Relaxed structures from a DFT study of Si on Ir's site paired with one Ir vacancy in IrSi (Pnma)

They can include metastable forms and reference structures, such as a clean host or a free molecule. Learned potentials proposed many of the starting structures, and made any amorphous part.

A periodic cell (Ir46Si49), relaxed in r2SCAN:
95
Lattice="0 -9.7603 6.2696 0 9.7603 6.2696 -11.0834 0 -6.2696" pbc="T T T"
Si -10.087 4.025 -2.782
Si -10.059 0.842 -2.685
Si -9.896 -2.418 -2.63
Ir -8.327 2.487 -1.853
Ir -8.289 -4.139 -1.847
Ir -8.263 -0.73 -1.835
Ir -11.036 -7.04 -1.267
Ir -11.046 -0.826 -1.263
Ir -5.518 -0.844 -1.297
Ir -5.551 2.523 -1.294
Si -7.303 -5.717 -0.355
Si -7.288 -2.469 -0.438
Si -7.301 0.886 -0.373
Si -7.324 4.093 -0.366
Si -9.292 -7.29 0.424
Si -9.325 -4.073 0.374
Si -9.254 -0.809 0.447
Si -9.315 2.458 0.427
Si -3.769 2.46 0.374
Si -9.382 5.733 0.407
Si -4.118 -0.786 0.587
Si -1.701 -0.782 0.594
Ir -5.434 1.018 1.233
Ir -11.077 -5.685 1.288
Ir -5.536 -5.694 1.299
Ir -5.491 -2.617 1.27
Ir -0.122 0.722 1.297
Ir -5.539 4.03 1.295
Ir -11.079 0.755 1.387
Ir -8.389 -8.964 1.831
Ir -8.279 -2.506 1.825
Ir -2.765 3.991 1.838
Ir -8.304 4.113 1.846
Ir -8.304 -5.665 1.861
Ir -2.65 -2.418 1.903
Ir -8.285 0.858 1.881
Ir -8.36 7.252 1.874
Si -6.513 -0.8 2.638
Si -1.04 -4.043 2.711
Si -1.055 2.406 2.704
Si -6.53 8.943 2.715
Si -6.564 -7.303 2.759
Si -6.551 -4.103 2.804
Si -6.595 2.465 2.788
Si -6.511 5.657 2.758
Si -1.037 -0.789 2.91
Si -4.446 0.852 3.43
Si -10.057 4.171 3.44
Si -4.545 -5.664 3.517
Si -10.051 -2.517 3.49
Si -4.559 3.952 3.5
Si -4.577 -8.917 3.581
Si -4.543 -2.418 3.589
Si -4.535 7.259 3.593
Si -10.065 0.822 3.664
Ir -2.795 5.426 4.34
Ir -2.767 -7.242 4.434
Ir -8.32 -4.095 4.422
Ir -2.776 -4.062 4.443
Ir -8.314 -0.867 4.399
Ir -2.771 2.381 4.396
Ir -8.323 2.47 4.442
Ir -2.782 -0.676 4.451
Ir -2.723 9.004 4.611
Ir 0.001 -4.019 4.926
Ir -5.539 -4.094 5.02
Ir -5.548 -0.699 4.952
Ir -5.558 2.38 5.004
Ir 0 2.479 5.035
Ir -5.529 5.567 4.979
Ir -0.002 5.627 4.992
Ir -11.065 -1.02 5.082
Si -1.335 -8.777 5.416
Si -1.783 7.011 5.691
Si -1.784 -5.642 5.916
Si -7.279 -2.46 5.858
Si -1.8 -2.403 5.881
Si -7.362 0.79 5.86
Si -1.753 3.99 5.912
Si -1.744 0.842 5.966
Si -3.76 -4.054 6.722
Si -9.285 -0.903 6.704
Si -3.84 -0.777 6.705
Si -3.796 2.395 6.701
Si -3.772 5.633 6.656
Ir -0.001 4.14 7.545
Ir -5.559 -2.483 7.563
Ir -0.005 -2.423 7.55
Ir -5.594 0.853 7.572
Ir -2.773 4.043 8.126
Ir -2.794 -2.366 8.198
Ir -2.792 0.781 8.196
Si -1.024 -4.073 8.968
Si -0.974 2.481 8.986
Si -1.027 -0.861 9.067

A periodic cell (Ir46Si49), relaxed in r2SCAN:
95
Lattice="0 -9.7603 6.2696 0 9.7603 6.2696 -11.0834 0 -6.2696" pbc="T T T"
Ir -11.062 0.717 -4.945
Si -10.052 0.76 -2.766
Si -10.03 -2.433 -2.682
Si -10.068 4.156 -2.601
Si -10.977 -5.104 -2.085
Ir -8.618 -4.199 -1.891
Ir -8.28 -0.744 -1.866
Ir -8.297 2.445 -1.872
Ir -11.064 -0.837 -1.281
Ir -5.549 -0.788 -1.299
Ir -11.024 2.324 -1.295
Ir -5.541 2.525 -1.257
Ir -11.053 6.033 -1.319
Si -7.373 -2.478 -0.49
Si -7.348 -5.676 -0.362
Si -7.267 0.852 -0.402
Si -7.3 4.095 -0.432
Si -1.748 0.756 -0.273
Si -9.214 5.837 0.297
Si -9.432 -4.032 0.363
Si -9.262 -0.811 0.354
Si -3.85 -0.806 0.439
Si -9.273 2.378 0.38
Si -9.289 -7.254 0.507
Si -3.784 2.452 0.532
Ir -11.054 -2.342 1.213
Ir -5.446 -5.601 1.268
Ir -5.543 -2.464 1.285
Ir -11.052 0.675 1.317
Ir -5.535 0.875 1.306
Ir -5.538 4.112 1.317
Ir -11.071 -5.591 1.387
Ir -11.068 7.029 1.392
Ir -8.416 4.121 1.704
Ir -8.291 -8.957 1.848
Ir -8.269 -2.447 1.788
Si -10.697 4.521 1.822
Ir -8.285 -5.538 1.903
Ir -2.771 -2.447 1.929
Ir -2.764 0.732 1.903
Ir -8.28 0.796 1.863
Ir -8.287 7.321 1.883
Ir -2.742 4.114 1.981
Si -1.821 -4.589 2.214
Si -6.553 -7.243 2.735
Si -6.499 -0.796 2.735
Si -0.967 2.397 2.709
Si -6.518 8.966 2.683
Si -6.478 -4.046 2.785
Si -0.958 -0.938 2.763
Si -6.569 2.488 2.768
Si -6.619 5.676 2.771
Si -9.982 -2.298 3.428
Si -4.431 -5.698 3.488
Si -4.613 7.357 3.505
Si -4.58 -8.892 3.555
Si -4.53 -2.407 3.611
Si -9.985 0.862 3.58
Si -4.527 0.875 3.56
Si -4.524 4.117 3.578
Ir -8.245 -3.949 4.407
Ir -8.278 -0.765 4.416
Ir -2.773 -0.787 4.42
Ir -2.82 5.977 4.421
Ir -2.801 -7.423 4.535
Ir -2.517 -4.348 4.467
Ir -8.291 2.416 4.479
Ir -2.678 2.364 4.498
Ir -2.793 9.002 4.497
Ir -5.422 -4.131 4.986
Ir -11.06 -0.795 5.038
Ir -5.533 -0.722 5.022
Ir -5.48 2.505 5.005
Ir -5.668 5.71 4.987
Ir -0.005 -7.332 5.12
Si -1.46 4.258 5.241
Si -1.723 -2.48 5.789
Si -7.222 -2.378 5.871
Si -1.735 0.729 5.925
Si -7.28 0.86 5.909
Si -1.734 7.407 5.988
Si -1.739 -5.83 6.051
Si -3.847 5.747 6.642
Si -3.705 -4.066 6.712
Si -9.281 -0.813 6.694
Si -3.773 -0.784 6.655
Si -3.796 2.601 6.803
Ir -1.431 3.108 7.233
Ir -5.522 -2.523 7.543
Ir -5.521 0.906 7.58
Ir -2.775 -2.357 8.118
Ir -2.753 0.79 8.194
Si -0.997 -3.918 8.99
Si -1.038 -0.839 9.089
Si -0.99 2.132 9.278

A periodic cell (Ir46Si49), relaxed in r2SCAN:
95
Lattice="0 -9.7603 6.2696 0 9.7603 6.2696 -11.0834 0 -6.2696" pbc="T T T"
Ir -11.071 0.935 -5.051
Si -10.057 0.845 -2.757
Si -10.046 4.127 -2.715
Si -9.739 -2.564 -2.643
Ir -8.371 -4.306 -1.922
Ir -8.31 -0.718 -1.879
Ir -8.311 2.448 -1.871
Ir -11.071 -7.312 -1.313
Ir -5.555 -0.794 -1.303
Ir -5.548 2.43 -1.296
Ir -11.071 2.473 -1.304
Ir -11.07 5.787 -1.226
Si -7.318 -2.498 -0.515
Si -7.263 -5.748 -0.358
Si -7.297 0.832 -0.394
Si -1.761 0.797 -0.435
Si -7.318 4.083 -0.409
Si -9.396 -4.111 0.267
Si -3.762 2.485 0.348
Si -9.289 -7.274 0.383
Si -9.283 -0.866 0.372
Si -3.799 -0.766 0.363
Si -9.282 2.407 0.357
Si -9.402 8.937 0.427
Si -9.322 5.734 0.45
Ir -11.071 -5.638 1.239
Ir -11.063 -2.496 1.212
Ir -5.521 -5.744 1.289
Ir -5.464 -2.451 1.255
Ir -11.069 0.754 1.259
Ir -5.544 0.826 1.267
Ir -11.07 4.006 1.257
Ir -5.523 4.044 1.256
Ir -8.309 -8.941 1.828
Ir -8.296 -5.637 1.849
Ir -8.271 -2.552 1.77
Ir -8.309 0.795 1.823
Ir -2.793 0.871 1.827
Ir -8.297 4.013 1.806
Ir -8.315 7.402 1.817
Ir -2.6 -2.242 1.936
Ir -2.753 4.057 1.876
Si -1.356 -4.196 2.172
Si -6.553 -7.332 2.736
Si -6.506 -4.083 2.714
Si -6.556 -0.828 2.689
Si -1.051 -0.524 2.665
Si -6.546 2.436 2.718
Si -0.994 2.505 2.745
Si -6.525 5.647 2.719
Si -6.523 8.965 2.72
Si -4.533 -8.947 3.527
Si -4.538 -5.736 3.527
Si -10.036 -2.455 3.489
Si -4.578 -2.415 3.528
Si -10.055 0.792 3.521
Si -4.56 0.814 3.5
Si -10.06 4.021 3.497
Si -4.509 4.056 3.532
Si -4.579 7.301 3.56
Si -0.943 -2.695 3.797
Ir -2.763 -7.341 4.417
Ir -2.692 -4.075 4.44
Ir -8.284 -4.039 4.405
Ir -8.314 -0.821 4.373
Ir -8.301 2.427 4.41
Ir -2.766 2.385 4.398
Ir -2.78 8.898 4.429
Ir -2.78 -0.776 4.464
Ir -2.762 5.806 4.504
Ir -0.014 -0.875 4.908
Ir -5.499 -4.087 4.952
Ir -11.08 -0.864 4.998
Ir -5.55 -0.786 4.971
Ir -5.545 2.426 4.954
Ir -5.546 5.641 4.993
Si -1.693 -5.698 5.82
Si -1.773 4.055 5.802
Si -7.293 -2.427 5.855
Si -7.334 0.786 5.871
Si -1.748 0.824 5.884
Si -1.868 -2.421 6.004
Si -1.652 7.376 5.969
Si -3.798 2.346 6.577
Si -3.788 -4.095 6.688
Si -3.814 -0.814 6.692
Si -3.75 5.67 6.754
Ir -5.539 -2.46 7.547
Ir -5.541 0.831 7.535
Ir -2.765 0.794 8.127
Ir -2.793 3.809 8.118
Ir -2.777 -2.454 8.178
Si -1.01 -4.052 9.044
Si -1.011 -0.85 8.998
Si -0.976 2.377 9.011

A periodic cell (Ir46Si49), relaxed in r2SCAN:
95
Lattice="0 -9.7603 6.2696 0 9.7603 6.2696 -11.0834 0 -6.2696" pbc="T T T"
Ir -11.071 0.613 -5.04
Si -10.048 0.804 -2.754
Si -10.117 4.106 -2.682
Si -9.899 -2.437 -2.49
Ir -8.301 -4.177 -1.878
Ir -8.282 -0.723 -1.861
Ir -8.311 2.443 -1.858
Ir -11.076 -4.11 -1.314
Ir -11.079 -0.79 -1.274
Ir -5.517 -0.756 -1.295
Ir -11.079 2.38 -1.31
Ir -5.534 2.479 -1.276
Ir -11.074 -7.293 -1.232
Ir -11.07 5.891 -1.193
Si -7.265 -2.451 -0.466
Si -7.274 0.859 -0.378
Si -7.296 4.048 -0.389
Si -7.296 -5.713 -0.336
Si -9.334 -7.292 0.432
Si -9.304 -4.065 0.404
Si -9.272 -0.787 0.415
Si -3.76 -0.783 0.382
Si -9.312 2.422 0.351
Si -3.742 2.438 0.404
Si -9.293 5.61 0.422
Si -11.058 7.621 0.968
Ir -5.521 -5.664 1.304
Ir -11.077 -5.612 1.317
Ir -5.424 -2.466 1.25
Ir -5.51 0.835 1.295
Ir -11.065 3.995 1.259
Ir -5.531 4.043 1.269
Ir -11.08 0.806 1.357
Ir -8.309 -8.924 1.846
Ir -8.267 -2.442 1.835
Ir -2.507 -2.406 1.833
Ir -8.29 0.865 1.832
Ir -2.756 4.092 1.837
Ir -8.62 7.411 1.758
Ir -8.313 -5.676 1.871
Ir -2.746 0.789 1.857
Ir -8.296 3.982 1.854
Si -6.551 -7.273 2.748
Si -1.024 -4.166 2.729
Si -6.537 -4.051 2.738
Si -6.5 -0.82 2.702
Si -0.964 2.428 2.671
Si -6.56 5.646 2.726
Si -6.532 8.993 2.716
Si -6.525 2.433 2.751
Si -1.066 -0.714 2.856
Si -4.572 -8.88 3.516
Si -4.527 -5.672 3.536
Si -4.484 -2.439 3.511
Si -10.058 4.039 3.509
Si -4.528 4.047 3.489
Si -9.974 -2.365 3.6
Si -4.527 0.808 3.555
Si -10.041 0.858 3.572
Si -4.601 7.297 3.571
Ir -8.397 -0.695 4.327
Ir -2.768 -7.307 4.433
Ir -8.315 -4.128 4.428
Ir -2.765 -4.075 4.415
Ir -8.293 2.465 4.437
Ir -2.755 2.453 4.385
Ir -2.759 5.566 4.41
Ir -2.742 9.113 4.387
Ir -2.788 -0.826 4.489
Ir -5.553 -4.033 4.978
Ir -5.574 -0.844 4.998
Ir -5.526 2.469 4.979
Ir -5.532 5.617 4.987
Si -1.862 7.355 5.653
Si -1.674 -8.938 5.838
Si -7.372 -2.414 5.795
Si -1.77 -5.694 5.902
Si -1.769 -2.46 5.91
Si -1.789 0.842 5.898
Si -7.255 0.861 5.865
Si -1.712 4.035 5.864
Si -9.26 -0.624 6.51
Si -3.819 -4.096 6.646
Si -3.769 2.482 6.613
Si -3.72 5.686 6.652
Si -3.799 -0.817 6.759
Ir -5.539 0.889 7.547
Ir -5.694 -2.452 7.582
Ir -0.004 -2.343 7.641
Ir -2.794 0.93 8.116
Ir -2.754 4.054 8.11
Ir -2.85 -2.554 8.164
Si -1.223 -0.78 8.902
Si -0.984 -4.021 9.042
Si -1.008 2.429 9.054

A periodic cell (Ir46Si49), relaxed in r2SCAN:
95
Lattice="0 -9.7603 6.2696 0 9.7603 6.2696 -11.0834 0 -6.2696" pbc="T T T"
Ir -11.027 0.951 -4.985
Si -10.077 -2.46 -2.683
Si -10.009 0.813 -2.694
Si -10.067 4.025 -2.718
Ir -8.301 -4.058 -1.878
Ir -8.315 -0.891 -1.902
Ir -8.3 2.517 -1.84
Ir -5.54 -0.801 -1.308
Ir -5.548 2.47 -1.294
Si -7.311 0.799 -0.455
Ir -10.286 7.341 -0.483
Si -7.278 -5.689 -0.423
Si -7.264 -2.465 -0.42
Si -1.667 0.796 -0.408
Si -7.27 4.078 -0.371
Si -3.741 -0.811 0.325
Si -9.299 -7.284 0.353
Si -9.304 -4.101 0.375
Si -9.273 -0.824 0.406
Si -9.278 2.416 0.363
Si -3.787 2.369 0.362
Si -9.408 5.418 0.383
Ir -5.503 -5.651 1.274
Ir -5.522 -2.473 1.27
Ir -5.525 0.756 1.256
Ir -11.044 3.871 1.266
Ir -5.534 4.036 1.282
Ir -11.075 0.822 1.367
Si -0.303 -2.471 1.522
Ir -8.293 -5.71 1.819
Ir -8.306 -2.502 1.823
Ir -2.706 -2.348 1.76
Ir -8.297 0.837 1.816
Ir -2.74 0.793 1.849
Ir -2.792 3.942 1.836
Ir -8.421 7.223 1.763
Ir -8.271 -8.775 1.915
Ir -8.277 4.002 1.898
Si -6.503 -7.26 2.745
Si -6.565 -0.846 2.718
Si -6.514 2.392 2.719
Si -6.539 5.682 2.72
Si -6.577 8.947 2.686
Si -1.017 -4.277 2.78
Si -6.545 -4.068 2.752
Si -0.981 -0.645 2.805
Si -1.03 2.454 2.805
Si -4.585 -8.929 3.513
Si -4.514 -5.669 3.538
Si -10 -2.435 3.476
Si -4.506 -2.448 3.496
Si -4.548 0.768 3.514
Si -4.563 4.033 3.52
Si -4.577 7.322 3.532
Si -10.034 0.833 3.571
Si -10.043 4.046 3.556
Ir -2.796 -7.381 4.428
Ir -8.446 -4.182 4.37
Ir -2.784 -4.07 4.42
Ir -2.79 -0.8 4.416
Ir -8.414 -0.731 4.383
Ir -8.299 2.411 4.416
Ir -2.794 2.428 4.42
Ir -2.703 5.559 4.395
Ir -2.719 9.068 4.377
Ir -0.009 -7.311 5.016
Ir -0.011 -4.111 5.035
Ir -5.577 -4.034 4.996
Ir -5.594 -0.868 4.976
Ir -5.548 2.406 4.964
Ir -0.005 2.394 5.01
Ir -5.5 5.668 4.975
Ir -0.002 -0.793 5.054
Si -1.648 7.326 5.584
Si -7.357 -2.465 5.828
Si -1.679 4.042 5.85
Si -1.806 -5.726 5.877
Si -1.785 -2.435 5.874
Si -7.281 0.82 5.879
Si -1.782 0.811 5.893
Si -3.833 -0.781 6.648
Si -3.787 2.456 6.619
Si -3.784 -4.09 6.707
Si -3.676 5.698 6.673
Si -9.282 -0.607 6.769
Ir -5.594 -2.447 7.549
Ir -5.549 0.859 7.539
Ir -0.006 -5.725 7.624
Ir -0.036 -2.446 7.67
Ir -2.836 -2.373 8.118
Ir -2.801 0.857 8.097
Ir -2.738 3.972 8.134
Si -1.202 -4.104 8.882
Si -1.143 -0.783 8.928
Si -1.037 2.37 9.092

A periodic cell (Ir46Si49), relaxed in r2SCAN:
95
Lattice="0 -9.7603 6.2696 0 9.7603 6.2696 -11.0834 0 -6.2696" pbc="T T T"
Ir -11.07 0.706 -5.015
Si -10.051 0.82 -2.774
Si -10.08 4.014 -2.722
Si -9.933 -2.433 -2.481
Ir -8.297 -4.138 -1.866
Ir -8.301 -0.713 -1.891
Ir -8.296 2.43 -1.847
Ir -11.082 -4.13 -1.316
Ir -5.53 -0.764 -1.272
Ir -11.079 2.391 -1.304
Ir -5.535 2.467 -1.291
Si -7.27 -2.433 -0.463
Si -7.295 -5.71 -0.376
Si -7.27 0.836 -0.365
Si -1.768 0.85 -0.381
Si -7.303 4.042 -0.381
Si -9.422 5.49 0.31
Si -9.309 -7.301 0.362
Si -9.302 -4.076 0.408
Si -9.299 -0.801 0.4
Si -3.729 -0.831 0.424
Si -9.298 2.396 0.374
Si -3.79 2.434 0.381
Ir -5.418 -2.513 1.242
Ir -11.05 3.948 1.227
Ir -5.517 -5.663 1.289
Ir -5.522 0.814 1.311
Ir -5.539 4.051 1.265
Ir -8.713 7.237 1.717
Ir -8.289 -8.854 1.838
Ir -8.31 -5.723 1.831
Ir -2.466 -2.551 1.811
Ir -8.276 -2.435 1.84
Ir -8.3 0.807 1.842
Ir -2.786 4.025 1.837
Ir -2.773 0.845 1.865
Ir -8.298 4.02 1.856
Si -6.528 -7.282 2.742
Si -1.009 -4.242 2.746
Si -6.557 -4.071 2.735
Si -6.5 -0.854 2.698
Si -6.533 2.427 2.739
Si -1.007 2.414 2.729
Si -6.563 5.651 2.728
Si -6.549 8.997 2.71
Si -1.104 -0.696 2.829
Si -4.555 -8.917 3.516
Si -4.53 -5.674 3.528
Si -4.473 -2.487 3.487
Si -10.052 4.029 3.516
Si -4.552 4.043 3.488
Si -9.982 -2.489 3.605
Si -10.081 0.805 3.56
Si -4.565 0.792 3.582
Si -4.605 7.335 3.552
Ir -2.779 -7.313 4.422
Ir -8.461 -4.206 4.358
Ir -2.778 -4.074 4.435
Ir -2.796 -0.832 4.445
Ir -8.293 -0.733 4.387
Ir -2.779 2.441 4.412
Ir -8.31 2.453 4.405
Ir -2.688 5.551 4.388
Ir -2.773 9.066 4.42
Ir -0.009 -7.299 5.014
Ir -5.6 -4.058 4.991
Ir -11.068 -0.936 5.042
Ir -5.556 -0.935 4.972
Ir -0.008 -0.754 4.993
Ir -5.538 2.49 4.986
Ir -5.507 5.645 4.962
Si -1.823 7.294 5.66
Si -7.414 -2.496 5.774
Si -7.234 0.861 5.832
Si -1.655 4.04 5.82
Si -1.79 -5.706 5.899
Si -1.77 -2.445 5.893
Si -1.799 0.822 5.891
Si -9.151 -0.676 6.601
Si -3.753 2.447 6.641
Si -3.723 5.634 6.619
Si -3.807 -4.056 6.701
Si -3.844 -0.799 6.673
Si -0.011 7.781 7.334
Ir -5.533 0.873 7.526
Ir -0.008 -5.697 7.608
Ir -5.733 -2.457 7.576
Ir -0.016 -2.433 7.617
Ir -0.001 0.824 7.577
Ir -2.862 -2.371 8.148
Ir -2.781 0.813 8.118
Ir -2.746 4.044 8.111
Si -1.141 -4.072 8.901
Si -1.014 -0.809 9.031
Si -1.03 2.387 9.052

A periodic cell (Ir46Si49), relaxed in r2SCAN:
95
Lattice="0 -9.7603 6.2696 0 9.7603 6.2696 -11.0834 0 -6.2696" pbc="T T T"
Si -10.151 0.846 -2.756
Si -10.117 4.071 -2.78
Si -9.528 -2.44 -2.507
Ir -8.325 -4.358 -1.849
Ir -8.325 -0.522 -1.849
Ir -8.329 2.444 -1.82
Ir -11.077 -3.957 -1.403
Ir -11.077 -0.922 -1.403
Ir -5.572 -0.723 -1.27
Ir -5.51 2.437 -1.258
Si -7.334 -2.44 -0.553
Si -1.792 0.743 -0.433
Si -7.251 -5.795 -0.308
Si -7.251 0.915 -0.308
Si -7.308 4.014 -0.337
Si -9.398 -7.275 0.366
Si -9.329 -4.077 0.385
Si -3.792 -0.863 0.384
Si -9.329 -0.802 0.385
Si -9.398 2.396 0.366
Si -3.706 2.432 0.422
Si -9.334 5.533 0.394
Ir -5.514 -5.707 1.325
Ir -5.542 -2.44 1.28
Ir -5.514 0.827 1.325
Ir -0.014 0.783 1.269
Ir -5.511 3.975 1.291
Ir -5.971 7.321 1.384
Si -8.464 7.321 1.596
Ir -8.338 -2.44 1.804
Ir -2.762 0.727 1.826
Ir -8.295 -8.742 1.896
Ir -8.312 -5.728 1.861
Ir -2.659 -2.44 1.893
Ir -8.313 0.848 1.861
Ir -8.295 3.862 1.896
Ir -2.752 4.139 1.858
Si -6.547 -4.078 2.727
Si -1.02 -4.023 2.682
Si -1.02 -0.856 2.682
Si -6.547 -0.802 2.727
Si -1.034 2.466 2.674
Si -6.52 -7.284 2.805
Si -6.52 2.404 2.805
Si -6.567 5.529 2.753
Si -6.567 9.112 2.754
Si -4.494 -8.934 3.534
Si -4.49 -5.713 3.533
Si -10.049 -2.44 3.54
Si -10.117 0.81 3.489
Si -4.49 0.833 3.533
Si -10.151 4.034 3.514
Si -4.494 4.055 3.534
Si -4.58 -2.44 3.583
Si -4.673 7.32 3.57
Ir -2.755 -7.332 4.404
Ir -8.331 -4.213 4.395
Ir -2.787 -4.057 4.415
Ir -2.787 -0.823 4.415
Ir -8.331 -0.667 4.396
Ir -8.329 2.437 4.45
Ir -2.755 2.453 4.405
Ir -2.81 5.816 4.412
Ir -2.81 8.825 4.412
Ir -0.03 -7.382 4.953
Ir -5.571 -4.165 5.013
Ir -5.571 -0.715 5.013
Ir -5.51 2.444 5.011
Ir -0.03 2.503 4.953
Ir -5.573 5.604 5
Ir -0.015 5.714 5.008
Si -7.247 -2.44 5.557
Si -1.769 -5.678 5.834
Si -1.77 0.798 5.834
Si -1.792 4.138 5.837
Si -1.811 -2.44 5.864
Si -7.308 0.867 5.932
Si -1.642 7.32 5.97
Si -3.825 -4.084 6.65
Si -3.826 -0.796 6.65
Si -9.335 -0.653 6.663
Si -3.706 2.449 6.692
Si -3.792 5.744 6.653
Ir -0.008 -5.595 7.496
Ir -0.061 -2.44 7.537
Ir -0.008 0.715 7.496
Ir -0.014 4.098 7.538
Ir -5.51 0.906 7.561
Ir -2.951 -2.44 8.084
Ir -2.752 0.741 8.128
Ir -2.761 4.153 8.095
Si -1.034 2.414 8.943
Si -1.046 -4.014 9.024
Si -1.046 -0.866 9.024
Ir -0.015 -0.833 11.277

A periodic cell (Ir46Si49), relaxed in r2SCAN:
95
Lattice="0 -9.7603 6.2696 0 9.7603 6.2696 -11.0834 0 -6.2696" pbc="T T T"
Ir -11.005 1.097 -5.004
Si -10.002 3.998 -2.776
Si -10.038 0.846 -2.724
Si -10.05 -2.479 -2.566
Ir -8.317 -4.103 -1.907
Ir -8.302 -0.81 -1.851
Ir -8.292 2.403 -1.871
Ir -11.069 -7.234 -1.319
Ir -5.478 -0.78 -1.289
Ir -5.542 2.386 -1.304
Ir -11.062 5.587 -1.302
Ir -11.078 2.475 -1.221
Si -7.275 -5.718 -0.423
Si -7.28 -2.459 -0.438
Si -7.293 0.787 -0.383
Si -7.247 4.003 -0.43
Si -3.788 2.406 0.335
Si -9.241 -7.299 0.351
Si -9.278 -4.089 0.392
Si -9.31 -0.839 0.414
Si -9.294 2.406 0.388
Si -9.155 5.577 0.356
Si -3.776 -0.925 0.48
Ir -1.412 -1.125 0.65
Ir -5.44 -2.451 1.234
Ir -5.538 3.993 1.249
Si -10.991 6.921 1.221
Ir -11.05 -5.777 1.301
Ir -5.533 -5.644 1.289
Ir -5.51 0.719 1.287
Ir -11.047 4.234 1.275
Ir -8.604 7.431 1.735
Ir -8.274 -5.693 1.817
Ir -8.309 0.793 1.833
Ir -8.274 3.971 1.839
Ir -2.786 3.998 1.841
Ir -8.275 -8.954 1.862
Ir -8.295 -2.468 1.858
Ir -2.73 0.966 1.924
Si -6.514 -7.323 2.702
Si -6.526 -4.036 2.74
Si -6.529 2.356 2.721
Si -6.551 5.653 2.696
Si -6.577 -0.854 2.757
Si -6.561 8.96 2.755
Si -1.052 -4.097 2.863
Si -1.069 -0.567 2.87
Si -1.037 2.513 2.854
Si -4.538 -8.939 3.494
Si -4.438 -2.435 3.459
Si -4.534 0.745 3.538
Si -10.094 0.861 3.542
Si -4.618 3.991 3.502
Si -10.03 4.086 3.484
Si -4.58 -5.645 3.564
Si -10 -2.468 3.614
Si -4.578 7.299 3.57
Ir -2.787 -7.243 4.373
Ir -8.297 -4.163 4.4
Ir -2.804 -4.056 4.426
Ir -8.52 -0.716 4.379
Ir -8.292 2.407 4.409
Ir -2.818 5.436 4.409
Ir -2.8 -0.832 4.488
Ir -2.797 2.456 4.468
Ir -5.575 -3.943 4.996
Ir -5.612 -0.875 4.998
Ir -0.005 -0.767 4.979
Ir -5.545 2.356 4.983
Ir -5.56 5.633 4.966
Ir -0.012 -4.181 5.074
Si -1.648 7.232 5.172
Si -1.619 -8.782 5.777
Si -7.412 -2.397 5.812
Si -1.782 -5.702 5.911
Si -1.777 -2.473 5.919
Si -7.299 0.789 5.886
Si -1.792 0.849 5.915
Si -1.77 4.024 5.961
Si -9.489 -0.636 6.595
Si -3.859 -4.105 6.677
Si -3.81 2.488 6.69
Si -3.793 5.728 6.679
Si -3.783 -0.857 6.777
Ir -5.526 0.772 7.544
Ir -0.022 -2.503 7.631
Ir -5.676 -2.417 7.582
Ir 0 0.801 7.599
Ir -2.774 0.91 8.107
Ir -2.767 4.159 8.139
Ir -2.833 -2.607 8.189
Si -1.151 -0.818 8.836
Si -1.01 -4.172 9.001
Si -0.979 2.512 8.953
Ir -2.634 -0.608 10.593

A periodic cell (Ir46Si49), relaxed in r2SCAN:
95
Lattice="0 -9.7603 6.2696 0 9.7603 6.2696 -11.0834 0 -6.2696" pbc="T T T"
Si -10.036 3.99 -2.817
Si -9.997 0.833 -2.686
Si -9.903 -2.445 -2.617
Ir -8.284 -4.107 -1.85
Ir -8.307 2.512 -1.864
Ir -8.101 -0.815 -1.803
Ir -5.178 -0.734 -1.362
Ir -11.058 -4.097 -1.343
Ir -10.976 -0.817 -1.277
Ir -11.069 2.455 -1.265
Ir -5.566 2.583 -1.311
Ir -11.055 5.458 -1.237
Si -7.305 -5.726 -0.391
Si -7.244 -2.493 -0.391
Si -7.297 0.893 -0.402
Si -7.329 4.101 -0.34
Si -3.74 2.456 0.303
Si -9.313 -7.355 0.392
Si -9.288 -4.085 0.376
Si -9.304 2.46 0.402
Si -9.235 -0.823 0.451
Si -1.751 -0.47 0.548
Si -9.372 5.706 0.462
Si -4.167 -0.711 0.787
Ir -11.06 -5.734 1.247
Ir -5.525 -5.637 1.282
Ir -5.412 -2.627 1.251
Ir -11.047 -2.544 1.294
Ir -5.575 1.077 1.274
Ir -11.062 4.061 1.307
Ir -5.527 4.078 1.288
Ir -0.013 0.802 1.392
Ir -8.303 -5.706 1.822
Ir -2.486 -2.422 1.769
Ir -8.322 0.86 1.847
Ir -2.749 4.046 1.831
Ir -8.413 7.364 1.833
Ir -8.295 -8.994 1.863
Ir -8.268 -2.489 1.867
Ir -8.299 4.074 1.89
Ir -2.853 1.021 1.965
Si -6.54 -0.806 2.628
Si -6.581 -7.265 2.685
Si -0.974 -4.074 2.699
Si -6.468 8.914 2.66
Si -6.581 -4.099 2.778
Si -6.569 2.527 2.835
Si -0.992 2.466 2.792
Si -6.524 5.671 2.775
Si -0.949 -0.833 2.858
Si -4.687 -8.773 3.433
Si -4.526 -5.647 3.476
Si -4.486 -2.508 3.492
Si -10.088 0.844 3.491
Si -10.069 4.02 3.533
Si -4.521 4.055 3.511
Si -10.125 -2.482 3.633
Si -4.578 0.831 3.649
Si -4.47 7.258 3.557
Ir -2.807 -7.297 4.329
Ir -8.331 -4.109 4.437
Ir -2.749 -4.089 4.401
Ir -2.747 -0.933 4.419
Ir -8.42 -0.823 4.393
Ir -8.312 2.386 4.45
Ir -2.736 5.631 4.386
Ir -2.765 2.477 4.475
Ir -0.012 -7.315 4.95
Ir -5.566 -0.945 4.945
Ir -5.552 -4.086 4.977
Ir -5.532 2.517 5.024
Ir -5.515 5.649 4.988
Si -7.306 0.762 5.847
Si -1.447 7.073 5.795
Si -1.742 -5.769 5.852
Si -7.365 -2.455 5.86
Si -1.722 -2.494 5.886
Si -1.79 0.779 5.852
Si -1.754 4.021 5.926
Si -3.764 -4.114 6.633
Si -3.69 5.69 6.598
Si -3.819 -0.889 6.661
Si -9.397 -0.807 6.657
Si -3.745 2.43 6.726
Ir -5.572 -2.551 7.537
Ir -0.02 0.8 7.531
Ir -5.543 0.851 7.496
Ir -2.763 -2.494 8.127
Ir -2.752 4.127 8.108
Ir -2.793 0.653 8.185
Si -1.004 -0.881 8.931
Si -0.986 -4.125 9.006
Si -1.009 2.423 8.978
Si -2.657 0.093 10.7
Ir -0.294 -0.658 11.272
